Relaxed point defects in Hf5CN4 (R-3m)

Each is one defect in a periodic cell, named by the atoms that it adds and removes. Nearby atoms may have rearranged, and its site needn't be the most stable one. Unless it was free, the lattice is the bulk crystal's, which may come from another functional.

One Hf vacancy (C9Hf44N36), relaxed in r2SCAN:
89
Lattice="4.8312 8.3678 0 -9.6623 0 0 0 -1.8595 13.1123" pbc="T T T"
Hf -6.505 0 0
Hf -3.157 0 0
Hf -4.831 2.789 0.032
Hf -6.408 5.632 0.005
Hf -3.254 5.632 0.005
N -4.831 0.919 1.297
N -6.451 3.722 1.301
N -3.212 3.722 1.301
N 0 3.724 1.308
N -1.603 6.505 1.303
N 1.603 6.505 1.303
N -7.993 0.964 1.353
N -1.669 0.964 1.353
N -4.831 6.442 1.354
Hf 0 1.812 2.525
Hf -3.257 7.455 2.528
Hf 3.257 7.455 2.528
Hf -6.407 1.877 2.632
Hf -3.256 1.877 2.632
Hf -4.831 4.61 2.632
Hf -1.624 4.643 2.586
Hf 1.624 4.643 2.586
Hf 0 7.453 2.591
N -6.455 -0.008 3.866
N -3.208 -0.008 3.866
N 0 0.001 3.862
N -4.831 2.794 3.932
N -1.595 2.785 3.86
N 1.595 2.785 3.86
N -3.219 5.589 3.865
N 0 5.574 3.856
N 3.219 5.589 3.865
Hf -8.049 0.927 5.252
Hf -4.831 0.934 5.262
Hf -1.613 0.927 5.252
Hf -6.434 3.714 5.27
Hf -3.228 3.714 5.27
Hf 0 3.721 5.25
Hf -4.831 6.509 5.254
Hf -1.608 6.51 5.259
Hf 1.608 6.51 5.259
C 0 1.853 6.541
C -1.612 4.652 6.547
C 1.612 4.652 6.547
C -8.058 -0.93 6.556
C -4.831 -0.93 6.556
C -1.605 -0.93 6.556
C -6.443 1.857 6.566
C -3.22 1.857 6.566
C -4.831 4.656 6.571
Hf -1.603 2.795 7.842
Hf 1.603 2.795 7.842
Hf -6.439 -0.001 7.853
Hf -3.223 -0.001 7.853
Hf 0 -0.001 7.858
Hf -4.831 2.787 7.862
Hf -3.218 5.581 7.86
Hf 0 5.574 7.85
Hf 3.218 5.581 7.86
N -8.05 0.919 9.247
N -1.612 0.919 9.247
N 0 3.715 9.181
N -1.624 6.516 9.246
N 1.624 6.516 9.246
N -4.831 0.934 9.256
N -6.426 3.723 9.252
N -3.237 3.723 9.252
N -4.831 6.507 9.251
Hf -4.831 -0.945 10.521
Hf -6.455 1.865 10.526
Hf -3.207 1.865 10.526
Hf 0 1.898 10.481
Hf -1.576 4.632 10.48
Hf 1.576 4.632 10.48
Hf -8.088 -0.947 10.584
Hf -1.574 -0.947 10.584
Hf -4.831 4.696 10.587
N -6.434 0.003 11.809
N -3.229 0.003 11.809
N 0 0.067 11.758
N -4.831 2.784 11.804
N -1.62 2.786 11.812
N 1.62 2.786 11.812
N -3.162 5.544 11.759
N 3.162 5.544 11.759
N 0 5.589 11.815
Hf -1.577 0.876 13.108
Hf 1.577 0.876 13.108
Hf 0 3.719 13.08
